Relaxed structures from a DFT study of Cd on Ru's site at the coherent twin boundary on (10-11) in Ru (P63/mmc)

They can include metastable forms and reference structures, such as a clean host or a free molecule. Learned potentials proposed many of the starting structures, and made any amorphous part.

A guest at one site (CdRu251), relaxed in r2SCAN:
252
Lattice="0 -9.7272 0 9.465 4.8636 0 0 0 37.0777" pbc="T T T"
Ru 0.006 -4.655 0.805
Ru 5.403 -4.655 0.805
Ru 8.108 -4.655 0.8
Ru 2.704 -4.568 0.813
Ru 1.326 0.15 0.783
Ru 4.083 0.15 0.783
Ru 6.766 0.208 0.8
Cd 2.704 -7.265 1.143
Ru 1.345 -2.404 1.147
Ru 4.064 -2.404 1.147
Ru 6.772 -2.41 1.148
Ru 9.409 -2.403 1.143
Ru 5.465 2.461 1.143
Ru 8.102 2.453 1.148
Ru 6.766 -5.762 2.862
Ru 1.327 -5.718 2.906
Ru 4.081 -5.718 2.906
Ru 0 -0.921 2.851
Ru 2.704 -0.897 2.852
Ru 5.409 -0.921 2.851
Ru 8.108 -0.899 2.862
Ru 2.704 -3.527 3.202
Ru 5.417 -3.517 3.211
Ru 8.119 -3.525 3.202
Ru 6.755 1.339 3.202
Ru 9.456 1.347 3.211
Ru 1.328 -8.409 3.251
Ru 4.08 1.319 3.251
Ru 2.704 -6.898 4.922
Ru 5.411 -6.898 4.936
Ru 1.351 -2.038 4.93
Ru 4.058 -2.038 4.93
Ru 6.76 -2.036 4.933
Ru 9.462 -2.035 4.936
Ru 8.113 2.827 4.933
Ru 0.003 -9.509 5.239
Ru 2.704 0.198 5.242
Ru 5.405 0.218 5.239
Ru 6.761 -4.657 5.252
Ru 1.347 -4.647 5.264
Ru 4.061 -4.647 5.264
Ru 8.113 0.206 5.252
Ru 2.704 -3.171 6.947
Ru 5.41 -3.164 6.949
Ru 9.464 1.7 6.949
Ru 1.352 -8.024 6.952
Ru 8.112 -3.168 6.95
Ru 4.056 1.703 6.952
Ru 6.762 1.696 6.95
Ru 2.704 -5.757 7.33
Ru 5.411 -5.743 7.34
Ru 1.35 -0.873 7.344
Ru 4.058 -0.873 7.344
Ru 6.763 -0.879 7.345
Ru 9.463 -0.88 7.34
Ru 8.11 3.985 7.345
Ru 0 -9.178 9.222
Ru 1.352 -6.939 9.227
Ru 4.056 -6.939 9.227
Ru 1.353 -4.313 9.229
Ru 4.056 -4.313 9.229
Ru 6.76 -4.315 9.227
Ru 0 -2.073 9.224
Ru 2.704 -2.074 9.222
Ru 5.408 -2.073 9.224
Ru 8.113 -2.076 9.226
Ru 2.704 0.547 9.221
Ru 5.408 0.549 9.222
Ru 8.114 0.549 9.227
Ru 6.761 2.788 9.226
Ru 0 -5.745 11.111
Ru 2.704 -5.743 11.108
Ru 5.409 -5.745 11.111
Ru 1.353 -0.882 11.111
Ru 4.056 -0.882 11.111
Ru 6.761 -0.883 11.111
Ru 8.113 3.981 11.111
Ru 1.352 -8.031 11.502
Ru 0.001 -3.167 11.499
Ru 2.704 -3.167 11.499
Ru 5.408 -3.167 11.499
Ru 8.113 -3.168 11.501
Ru 4.057 1.696 11.502
Ru 6.76 1.696 11.501
Ru 0 -9.521 13.198
Ru 1.352 -4.659 13.199
Ru 4.056 -4.659 13.199
Ru 6.76 -4.659 13.198
Ru 2.704 0.206 13.197
Ru 5.409 0.206 13.198
Ru 8.113 0.205 13.198
Ru 0 -6.905 13.519
Ru 2.704 -6.905 13.518
Ru 5.408 -6.905 13.519
Ru 1.352 -2.041 13.519
Ru 4.057 -2.041 13.519
Ru 6.761 -2.041 13.519
Ru 8.113 2.822 13.519
Ru 1.352 -8.391 15.238
Ru 0 -3.528 15.238
Ru 2.704 -3.528 15.238
Ru 5.408 -3.528 15.238
Ru 8.113 -3.528 15.238
Ru 4.057 1.336 15.238
Ru 6.761 1.336 15.238
Ru 1.352 -5.77 15.585
Ru 4.057 -5.77 15.585
Ru 6.761 -5.77 15.585
Ru 0 -0.906 15.584
Ru 2.704 -0.906 15.584
Ru 5.408 -0.906 15.584
Ru 8.113 -0.906 15.585
Ru 0 -7.265 17.29
Ru 2.704 -7.265 17.29
Ru 1.352 -2.402 17.29
Ru 4.057 -2.402 17.29
Ru 6.761 -2.402 17.29
Ru 5.408 2.462 17.29
Ru 8.113 2.462 17.29
Ru 0 -4.647 17.631
Ru 2.704 -4.646 17.631
Ru 5.409 -4.647 17.631
Ru 8.113 -4.646 17.631
Ru 1.352 0.217 17.631
Ru 4.056 0.217 17.631
Ru 6.761 0.217 17.631
Ru 1.352 -6.137 19.343
Ru 4.056 -6.137 19.343
Ru 6.761 -6.137 19.343
Ru 0 -1.274 19.343
Ru 2.704 -1.274 19.343
Ru 5.408 -1.274 19.343
Ru 8.113 -1.274 19.343
Ru 0 -8.382 19.684
Ru 1.352 -3.518 19.684
Ru 4.056 -3.518 19.684
Ru 6.761 -3.518 19.684
Ru 2.704 1.345 19.684
Ru 5.408 1.345 19.684
Ru 8.113 1.345 19.684
Ru 0 -5.014 21.39
Ru 2.704 -5.014 21.389
Ru 5.409 -5.014 21.39
Ru 8.113 -5.014 21.39
Ru 1.352 -0.15 21.39
Ru 4.056 -0.15 21.39
Ru 6.761 -0.15 21.39
Ru 1.352 -7.256 21.736
Ru 4.056 -7.256 21.736
Ru 0 -2.393 21.736
Ru 2.704 -2.393 21.736
Ru 5.409 -2.393 21.736
Ru 8.113 -2.392 21.736
Ru 6.761 2.471 21.736
Ru 0 -8.743 23.455
Ru 1.352 -3.879 23.455
Ru 4.056 -3.879 23.455
Ru 6.761 -3.879 23.455
Ru 2.704 0.985 23.455
Ru 5.408 0.984 23.455
Ru 8.113 0.985 23.455
Ru 0 -6.126 23.776
Ru 2.704 -6.125 23.775
Ru 5.409 -6.126 23.776
Ru 1.352 -1.262 23.776
Ru 4.056 -1.262 23.776
Ru 6.761 -1.262 23.776
Ru 8.112 3.602 23.776
Ru 1.353 -7.616 25.474
Ru 4.056 -7.616 25.474
Ru -0.001 -2.753 25.473
Ru 2.704 -2.752 25.474
Ru 5.409 -2.753 25.473
Ru 8.113 -2.752 25.474
Ru 6.76 2.111 25.474
Ru 1.352 -5.038 25.864
Ru 4.056 -5.038 25.864
Ru 6.761 -5.038 25.863
Ru 0 -0.176 25.864
Ru 2.704 -0.175 25.864
Ru 5.408 -0.176 25.864
Ru 8.113 -0.174 25.863
Ru 1.352 -8.709 27.749
Ru -0.001 -6.469 27.749
Ru 2.704 -6.468 27.748
Ru 5.409 -6.469 27.749
Ru 0 -3.845 27.749
Ru 2.704 -3.846 27.749
Ru 5.408 -3.845 27.749
Ru 8.112 -3.845 27.749
Ru 1.353 -1.606 27.748
Ru 4.056 -1.606 27.748
Ru 6.761 -1.605 27.748
Ru 4.057 1.018 27.749
Ru 6.761 1.018 27.749
Ru 8.113 3.259 27.748
Ru 1.351 -5.04 29.634
Ru 4.057 -5.04 29.634
Ru 6.761 -5.041 29.633
Ru 0 -0.176 29.635
Ru 2.704 -0.179 29.633
Ru 5.408 -0.176 29.635
Ru 8.113 -0.178 29.633
Ru 1.351 -7.618 30.024
Ru 4.058 -7.618 30.024
Ru 0 -2.757 30.027
Ru 2.704 -2.758 30.024
Ru 5.408 -2.757 30.027
Ru 8.111 -2.753 30.023
Ru 6.762 2.111 30.023
Ru 2.704 -6.13 31.72
Ru 5.411 -6.127 31.724
Ru 1.352 -1.267 31.72
Ru 4.056 -1.267 31.72
Ru 6.762 -1.266 31.724
Ru 9.462 -1.263 31.724
Ru 8.112 3.598 31.724
Ru 1.351 -3.887 32.039
Ru 4.058 -3.887 32.039
Ru 6.762 -3.88 32.041
Ru 9.462 -3.883 32.043
Ru 2.704 0.988 32.045
Ru 5.411 0.98 32.043
Ru 8.112 0.984 32.041
Ru 1.349 -7.27 33.755
Ru 4.059 -7.27 33.755
Ru 2.704 -2.397 33.76
Ru 5.411 -2.393 33.767
Ru 8.11 -2.398 33.764
Ru 6.763 2.465 33.764
Ru 9.462 2.47 33.767
Ru 0.011 -5.026 34.118
Ru 2.704 -5.01 34.121
Ru 5.398 -5.026 34.118
Ru 8.114 -5.013 34.111
Ru 1.342 -0.163 34.099
Ru 4.067 -0.163 34.099
Ru 6.759 -0.15 34.111
Ru 0.005 -8.388 35.826
Ru 1.348 -3.517 35.823
Ru 4.061 -3.517 35.823
Ru 6.762 -3.525 35.821
Ru 2.704 1.295 35.759
Ru 5.404 1.34 35.826
Ru 8.111 1.339 35.821
Ru 1.324 -6.124 36.117
Ru 4.084 -6.124 36.117
Ru 6.757 -6.145 36.161
Ru 2.704 -1.273 36.165
Ru 5.416 -1.287 36.154
Ru 8.116 -1.281 36.161
Ru 9.457 3.577 36.154

A guest at one site (CdRu251), relaxed in r2SCAN:
252
Lattice="0 -9.7272 0 9.465 4.8636 0 0 0 37.0777" pbc="T T T"
Ru 2.711 -4.647 0.803
Ru 5.42 -4.641 0.801
Ru 8.058 -4.648 0.806
Cd 1.352 0.214 0.803
Ru 4.111 0.215 0.806
Ru 6.75 0.223 0.801
Ru 9.458 0.216 0.803
Ru 1.352 -2.481 1.136
Ru 4.051 -2.397 1.145
Ru 6.756 -2.395 1.149
Ru 5.413 2.469 1.149
Ru 8.119 2.467 1.145
Ru 2.73 -7.201 1.166
Ru 9.439 -2.338 1.166
Ru 1.352 -5.773 2.855
Ru 4.065 -5.761 2.866
Ru 6.763 -5.765 2.859
Ru 2.732 -0.923 2.905
Ru 5.406 -0.902 2.859
Ru 8.105 -0.897 2.866
Ru 9.437 3.94 2.905
Ru 2.708 -3.532 3.203
Ru 5.41 -3.523 3.205
Ru 8.118 -3.526 3.201
Ru 4.051 1.338 3.201
Ru 6.759 1.341 3.205
Ru 9.461 1.332 3.203
Ru 1.352 -8.343 3.268
Ru 2.715 -6.894 4.942
Ru 5.405 -6.907 4.929
Ru 1.352 -2.048 4.919
Ru 4.044 -2.03 4.921
Ru 6.764 -2.043 4.929
Ru 9.454 -2.03 4.942
Ru 8.125 2.833 4.921
Ru 4.06 -4.659 5.246
Ru 6.757 -4.655 5.249
Ru 5.412 0.208 5.249
Ru 8.109 0.205 5.246
Ru 1.352 -4.658 5.254
Ru 9.463 -4.647 5.259
Ru 2.706 0.217 5.259
Ru 1.352 -8.035 6.949
Ru 8.11 -3.166 6.949
Ru 4.06 1.697 6.949
Ru 2.706 -3.163 6.954
Ru 5.409 -3.17 6.952
Ru 6.76 1.694 6.952
Ru 9.464 1.701 6.954
Ru 0 -5.74 7.342
Ru 2.704 -5.74 7.342
Ru 5.41 -5.745 7.338
Ru 1.352 -0.88 7.344
Ru 4.059 -0.885 7.337
Ru 6.759 -0.881 7.338
Ru 8.11 3.979 7.337
Ru 0.001 -9.177 9.226
Ru 1.352 -6.935 9.224
Ru 4.056 -6.939 9.225
Ru 1.352 -4.312 9.226
Ru 4.057 -4.313 9.219
Ru 6.759 -4.315 9.227
Ru 2.706 -2.073 9.226
Ru 5.41 -2.074 9.225
Ru 8.113 -2.075 9.225
Ru 2.703 0.55 9.226
Ru 5.41 0.549 9.227
Ru 8.113 0.551 9.219
Ru 6.759 2.79 9.225
Ru 9.463 2.79 9.226
Ru 0 -5.746 11.112
Ru 2.704 -5.746 11.112
Ru 5.409 -5.746 11.11
Ru 1.352 -0.881 11.109
Ru 4.057 -0.88 11.109
Ru 6.761 -0.882 11.11
Ru 8.112 3.984 11.109
Ru 1.352 -8.031 11.499
Ru 0 -3.167 11.5
Ru 2.704 -3.167 11.5
Ru 5.408 -3.168 11.5
Ru 8.112 -3.165 11.5
Ru 4.057 1.698 11.5
Ru 6.761 1.696 11.5
Ru 0 -9.521 13.198
Ru 1.352 -4.657 13.198
Ru 4.056 -4.657 13.197
Ru 6.76 -4.658 13.198
Ru 2.704 0.206 13.198
Ru 5.409 0.206 13.198
Ru 8.113 0.207 13.197
Ru 0 -6.904 13.519
Ru 2.704 -6.904 13.519
Ru 5.409 -6.904 13.519
Ru 1.352 -2.041 13.518
Ru 4.057 -2.04 13.518
Ru 6.761 -2.041 13.519
Ru 8.113 2.824 13.518
Ru 1.352 -8.391 15.238
Ru 0 -3.527 15.238
Ru 2.704 -3.527 15.238
Ru 5.409 -3.527 15.238
Ru 8.113 -3.527 15.237
Ru 4.056 1.337 15.237
Ru 6.76 1.336 15.238
Ru 1.352 -5.769 15.584
Ru 4.057 -5.769 15.584
Ru 6.761 -5.769 15.584
Ru 0 -0.906 15.584
Ru 2.704 -0.906 15.584
Ru 5.409 -0.906 15.584
Ru 8.113 -0.906 15.584
Ru 0 -7.265 17.29
Ru 2.704 -7.265 17.29
Ru 1.352 -2.401 17.29
Ru 4.056 -2.401 17.29
Ru 6.761 -2.402 17.29
Ru 5.409 2.462 17.29
Ru 8.113 2.462 17.29
Ru 0 -4.646 17.631
Ru 2.704 -4.646 17.631
Ru 5.408 -4.646 17.631
Ru 8.113 -4.646 17.631
Ru 1.352 0.218 17.631
Ru 4.056 0.218 17.631
Ru 6.761 0.218 17.631
Ru 1.352 -6.137 19.343
Ru 4.056 -6.137 19.343
Ru 6.761 -6.137 19.343
Ru 0 -1.274 19.343
Ru 2.704 -1.274 19.343
Ru 5.409 -1.274 19.343
Ru 8.113 -1.274 19.343
Ru 0 -8.382 19.684
Ru 1.352 -3.518 19.684
Ru 4.056 -3.518 19.684
Ru 6.761 -3.518 19.684
Ru 2.704 1.345 19.684
Ru 5.409 1.345 19.684
Ru 8.113 1.345 19.684
Ru 0 -5.014 21.389
Ru 2.704 -5.014 21.389
Ru 5.409 -5.014 21.39
Ru 8.113 -5.014 21.39
Ru 1.352 -0.15 21.39
Ru 4.056 -0.15 21.39
Ru 6.761 -0.151 21.39
Ru 1.352 -7.256 21.736
Ru 4.056 -7.256 21.736
Ru 0 -2.393 21.736
Ru 2.704 -2.393 21.736
Ru 5.409 -2.393 21.736
Ru 8.113 -2.393 21.736
Ru 6.761 2.471 21.736
Ru 0 -8.743 23.456
Ru 1.352 -3.879 23.455
Ru 4.056 -3.879 23.455
Ru 6.761 -3.879 23.455
Ru 2.704 0.984 23.456
Ru 5.408 0.984 23.455
Ru 8.113 0.984 23.455
Ru 0 -6.126 23.775
Ru 2.704 -6.126 23.775
Ru 5.408 -6.126 23.776
Ru 1.352 -1.262 23.776
Ru 4.056 -1.263 23.776
Ru 6.761 -1.262 23.776
Ru 8.113 3.601 23.776
Ru 1.352 -7.616 25.474
Ru 4.056 -7.618 25.474
Ru 0 -2.753 25.474
Ru 2.705 -2.753 25.474
Ru 5.409 -2.753 25.474
Ru 8.113 -2.754 25.474
Ru 6.761 2.111 25.474
Ru 1.352 -5.038 25.864
Ru 4.056 -5.04 25.864
Ru 6.76 -5.039 25.863
Ru 0 -0.176 25.863
Ru 2.704 -0.176 25.863
Ru 5.409 -0.176 25.863
Ru 8.113 -0.176 25.864
Ru 1.352 -8.71 27.75
Ru -0.001 -6.47 27.749
Ru 2.705 -6.47 27.749
Ru 5.408 -6.47 27.748
Ru 0 -3.846 27.749
Ru 2.704 -3.846 27.749
Ru 5.408 -3.846 27.748
Ru 8.113 -3.847 27.749
Ru 1.352 -1.605 27.75
Ru 4.056 -1.607 27.747
Ru 6.761 -1.606 27.748
Ru 4.057 1.017 27.749
Ru 6.761 1.018 27.748
Ru 8.113 3.257 27.747
Ru 1.352 -5.041 29.636
Ru 4.056 -5.043 29.635
Ru 6.759 -5.04 29.633
Ru 0.001 -0.177 29.633
Ru 2.703 -0.177 29.633
Ru 5.41 -0.177 29.633
Ru 8.114 -0.179 29.635
Ru 1.352 -7.617 30.025
Ru 4.056 -7.619 30.025
Ru 0.001 -2.756 30.024
Ru 2.703 -2.756 30.024
Ru 5.409 -2.757 30.023
Ru 8.113 -2.756 30.025
Ru 6.76 2.107 30.023
Ru 2.706 -6.135 31.719
Ru 5.409 -6.129 31.718
Ru 1.352 -1.258 31.73
Ru 4.059 -1.268 31.722
Ru 6.76 -1.266 31.718
Ru 9.463 -1.272 31.719
Ru 8.111 3.595 31.722
Ru 1.352 -3.879 32.044
Ru 4.057 -3.886 32.041
Ru 6.76 -3.882 32.042
Ru 9.464 -3.889 32.041
Ru 2.705 0.975 32.041
Ru 5.409 0.981 32.042
Ru 8.112 0.978 32.041
Ru 2.709 -2.405 33.75
Ru 9.46 2.458 33.75
Ru 1.352 -7.251 33.771
Ru 4.053 -7.272 33.774
Ru 5.408 -2.396 33.762
Ru 8.117 -2.408 33.774
Ru 6.761 2.468 33.762
Ru 2.706 -5.019 34.11
Ru 5.408 -5.021 34.107
Ru 8.11 -5.023 34.104
Ru 1.352 -0.161 34.118
Ru 4.059 -0.159 34.104
Ru 6.761 -0.158 34.107
Ru 9.464 -0.155 34.11
Ru 1.352 -3.523 35.825
Ru 4.065 -3.532 35.817
Ru 6.768 -3.524 35.824
Ru 9.439 -3.505 35.775
Ru 5.401 1.34 35.824
Ru 8.104 1.332 35.817
Ru 2.73 1.359 35.775
Ru 2.729 -1.332 36.116
Ru 9.44 3.532 36.116
Ru 1.352 -6.15 36.168
Ru 4.057 -6.126 36.169
Ru 6.755 -6.148 36.159
Ru 5.414 -1.285 36.159
Ru 8.112 -1.262 36.169
